Relaxed surfaces of Ti2Ge3Al (Amm2)

Miller indices refer to the conventional cell with roughly a = 3.7 Å, b = 3.7 Å, c = 13.9 Å. A slab's termination, or an adsorbate's site, needn't be the most stable one. Unless it was free, the lattice is the bulk crystal's, which may come from another functional.

A (001) slab (2 Al, 6 Ge and 4 Ti atoms), relaxed in RPBE with the first 6 atoms held:
12
Lattice="3.7285 0 0 0 3.7302 0 0 0 27.0364" pbc="T T F"
Ge 0 1.865 6.134
Ti 1.864 0 6.557
Al 0 0 8.699
Ge 1.864 1.865 8.684
Ti 0 1.865 10.859
Ge 1.864 0 11.31
Ge 1.864 1.865 13.226
Ti 0 0 13.684
Al 1.864 0 15.849
Ge 0 1.865 15.844
Ti 1.864 1.865 17.98
Ge 0 0 18.41

A (001) slab with H added as an adsorbate (8 Al, 24 Ge, 1 H and 16 Ti atoms), relaxed in RPBE with the first 24 atoms held:
49
Lattice="0 7.4604 0 -7.457 -3.7302 0 0 0 27.0364" pbc="T T F"
Ge -3.729 0 6.126
Ge 0 0 6.126
Ge -3.729 3.73 6.126
Ge 0 3.73 6.126
Ti -5.593 -1.865 6.556
Ti -5.593 1.865 6.556
Ti -1.864 1.865 6.556
Ti -1.864 5.595 6.556
Ge -3.729 -1.865 8.692
Al -5.593 0 8.687
Al -1.864 0 8.687
Ge -3.729 1.865 8.692
Ge 0 1.865 8.692
Al -5.593 3.73 8.687
Al -1.864 3.73 8.687
Ge 0 5.595 8.692
Ti -3.729 0 10.853
Ti 0 0 10.853
Ti -3.729 3.73 10.853
Ti 0 3.73 10.853
Ge -5.593 -1.865 11.31
Ge -5.593 1.865 11.31
Ge -1.864 1.865 11.31
Ge -1.864 5.595 11.31
Ge -5.589 0 13.218
Ge -1.864 -0.002 13.222
Ge -5.594 3.728 13.213
Ge -1.859 3.73 13.218
Ti -7.455 -1.87 13.672
Ti -7.455 1.864 13.674
Ti -3.722 1.874 13.671
Ti -3.729 5.587 13.66
Ge -5.584 -1.863 15.838
Al -3.728 -0.007 15.815
Ge -5.594 1.849 15.837
Al -7.445 3.73 15.84
Al -3.717 3.733 15.827
Al -0.006 3.726 15.832
Ge -1.857 5.599 15.841
Ge -1.856 1.86 15.86
Ti -5.573 0.022 17.932
Ti -1.904 -0.012 17.936
Ti -5.593 3.747 18.028
Ti -1.886 3.719 17.986
Ge -3.728 -1.866 18.398
Ge -3.738 1.878 18.414
Ge -0.011 5.566 18.361
Ge -7.413 -1.914 18.474
H -6.428 -3.077 19.569

A (001) slab with H added as an adsorbate (8 Al, 24 Ge, 1 H and 16 Ti atoms), relaxed in RPBE with the first 24 atoms held:
49
Lattice="0 7.4604 0 -7.457 -3.7302 0 0 0 27.0364" pbc="T T F"
Ge -3.729 -1.865 6.134
Ge -3.729 1.865 6.134
Ge 0 1.865 6.134
Ge 0 5.595 6.134
Ti -5.593 0 6.557
Ti -1.864 0 6.557
Ti -5.593 3.73 6.557
Ti -1.864 3.73 6.557
Ge -5.593 -1.865 8.684
Al -3.729 0 8.699
Al 0 0 8.699
Ge -5.593 1.865 8.684
Ge -1.864 1.865 8.684
Al -3.729 3.73 8.699
Al 0 3.73 8.699
Ge -1.864 5.595 8.684
Ti -3.729 -1.865 10.859
Ti -3.729 1.865 10.859
Ti 0 1.865 10.859
Ti 0 5.595 10.859
Ge -5.593 0 11.31
Ge -1.864 0 11.31
Ge -5.593 3.73 11.31
Ge -1.864 3.73 11.31
Ge -5.593 -1.865 13.213
Ge -5.59 1.866 13.219
Ge -1.861 1.867 13.219
Ge -1.862 5.597 13.219
Ti -7.455 0.004 13.677
Ti -3.725 -0.004 13.675
Ti -7.452 3.732 13.674
Ti -3.726 3.734 13.67
Al -5.587 -0.001 15.829
Al -1.861 0.005 15.839
Ge -3.726 1.875 15.83
Ge -0.005 1.877 15.837
Al -5.594 3.738 15.844
Al -1.862 3.738 15.836
Ge -3.711 5.59 15.829
Ge -7.454 1.869 15.854
Ti -5.571 1.814 17.934
Ti -1.881 1.871 17.94
Ti -5.607 -1.858 18.017
Ti -1.866 5.6 17.973
Ge -3.72 -0.016 18.401
Ge -3.707 3.733 18.373
Ge -0.014 3.737 18.412
Ge -7.41 -3.689 18.457
H -6.238 -2.706 19.556

A (001) slab with H added as an adsorbate (8 Al, 24 Ge, 1 H and 16 Ti atoms), relaxed in RPBE with the first 24 atoms held:
49
Lattice="0 7.4604 0 -7.457 -3.7302 0 0 0 27.0364" pbc="T T F"
Ge -3.729 -1.865 6.134
Ge -3.729 1.865 6.134
Ge 0 1.865 6.134
Ge 0 5.595 6.134
Ti -5.593 0 6.557
Ti -1.864 0 6.557
Ti -5.593 3.73 6.557
Ti -1.864 3.73 6.557
Ge -5.593 -1.865 8.684
Al -3.729 0 8.699
Al 0 0 8.699
Ge -5.593 1.865 8.684
Ge -1.864 1.865 8.684
Al -3.729 3.73 8.699
Al 0 3.73 8.699
Ge -1.864 5.595 8.684
Ti -3.729 -1.865 10.859
Ti -3.729 1.865 10.859
Ti 0 1.865 10.859
Ti 0 5.595 10.859
Ge -5.593 0 11.31
Ge -1.864 0 11.31
Ge -5.593 3.73 11.31
Ge -1.864 3.73 11.31
Ge -5.592 -1.865 13.219
Ge -5.594 1.865 13.219
Ge -1.864 1.865 13.212
Ge -1.864 5.595 13.222
Ti -3.729 0.003 13.67
Ti 0.001 0.003 13.67
Ti -3.729 3.728 13.67
Ti 0.001 3.728 13.67
Ge -7.444 -1.865 15.835
Ge -3.728 -1.865 15.848
Al -5.593 0 15.839
Al -1.864 0.002 15.834
Ge -3.742 1.865 15.835
Al -5.593 3.73 15.839
Al -1.864 3.728 15.834
Ge -0.001 5.595 15.848
Ti -5.59 -1.865 17.96
Ti -5.596 1.865 17.96
Ti -1.864 1.865 18.033
Ti -1.864 5.595 17.951
Ge -3.729 0.007 18.401
Ge 0 0.007 18.401
Ge -3.729 3.723 18.401
Ge 0 3.723 18.401
H -1.864 1.865 19.797

A (001) slab with N added as an adsorbate (8 Al, 24 Ge, 1 N and 16 Ti atoms), relaxed in RPBE with the first 24 atoms held:
49
Lattice="0 7.4604 0 -7.457 -3.7302 0 0 0 27.0364" pbc="T T F"
Ge -3.729 0 6.126
Ge 0 0 6.126
Ge -3.729 3.73 6.126
Ge 0 3.73 6.126
Ti -5.593 -1.865 6.556
Ti -5.593 1.865 6.556
Ti -1.864 1.865 6.556
Ti -1.864 5.595 6.556
Ge -3.729 -1.865 8.692
Al -5.593 0 8.687
Al -1.864 0 8.687
Ge -3.729 1.865 8.692
Ge 0 1.865 8.692
Al -5.593 3.73 8.687
Al -1.864 3.73 8.687
Ge 0 5.595 8.692
Ti -3.729 0 10.853
Ti 0 0 10.853
Ti -3.729 3.73 10.853
Ti 0 3.73 10.853
Ge -5.593 -1.865 11.31
Ge -5.593 1.865 11.31
Ge -1.864 1.865 11.31
Ge -1.864 5.595 11.31
Ge -5.588 0.005 13.213
Ge -1.859 0 13.216
Ge -5.588 3.726 13.213
Ge -1.859 3.73 13.216
Ti -7.447 -1.865 13.681
Ti -3.729 -1.865 13.68
Ti -3.72 1.865 13.673
Ti 0 5.595 13.673
Al -7.45 -3.727 15.842
Ge -5.588 -1.865 15.794
Al -7.45 -0.003 15.842
Al -3.726 -0.004 15.841
Ge -5.588 1.865 15.846
Ge -1.864 1.865 15.844
Al -3.726 3.733 15.841
Ge -1.854 5.595 15.844
Ti -1.858 -0.001 17.942
Ti -1.86 3.729 17.941
Ti -5.588 -0.036 18.027
Ti -5.588 3.762 18.027
Ge -7.452 1.863 18.391
Ge -3.724 1.864 18.39
Ge -0.063 1.866 18.538
Ge -3.656 5.596 18.538
N -5.589 -1.87 19.039
